Relaxed crystal structures

NaLi5Sb2 (P-4m2), relaxed in r2SCAN:
{"group": "P-4m2", "cell": {"a": 4.71, "c": 7.023}, "sites": [["Na", "1a", 0, 0, 0], ["Li", "1b", 0.5, 0.5, 0], ["Li", "1c", 0.5, 0.5, 0.5], ["Li", "1d", 0, 0, 0.5], ["Sb", "2g", 0, 0.5, 0.271], ["Li", "2g", 0, 0.5, 0.7034]]}

NaLi5Sb2 (R3m), relaxed in r2SCAN:
{"group": "R3m", "cell": {"a": 4.778, "c": 23.511}, "sites": [["Sb", "3a", 0, 0, 0], ["Na", "3a", 0, 0, 0.1277], ["Li", "3a", 0, 0, 0.253], ["Li", "3a", 0, 0, 0.3765], ["Sb", "3a", 0, 0, 0.507], ["Li", "3a", 0, 0, 0.626], ["Li", "3a", 0, 0, 0.7464], ["Li", "3a", 0, 0, 0.8775]]}

KLi5Sb2 (R-3m), relaxed in r2SCAN:
{"group": "R-3m", "cell": {"a": 4.694, "c": 27.57}, "sites": [["K", "3a", 0, 0, 0], ["Li", "3b", 0, 0, 0.5], ["Sb", "6c", 0, 0, 0.2372], ["Li", "6c", 0, 0, 0.1302], ["Li", "6c", 0, 0, 0.4071]]}

NaLi5Sb2 (R-3m), relaxed in r2SCAN:
{"group": "R-3m", "cell": {"a": 4.72, "c": 23.21}, "sites": [["Na", "3a", 0, 0, 0], ["Li", "3b", 0, 0, 0.5], ["Sb", "6c", 0, 0, 0.2485], ["Li", "6c", 0, 0, 0.1271], ["Li", "6c", 0, 0, 0.3781]]}

CsLi5Sb2 (R-3m), relaxed in r2SCAN:
{"group": "R-3m", "cell": {"a": 4.707, "c": 30.539}, "sites": [["Cs", "3a", 0, 0, 0], ["Li", "3b", 0, 0, 0.5], ["Sb", "6c", 0, 0, 0.2307], ["Li", "6c", 0, 0, 0.1327], ["Li", "6c", 0, 0, 0.4176]]}
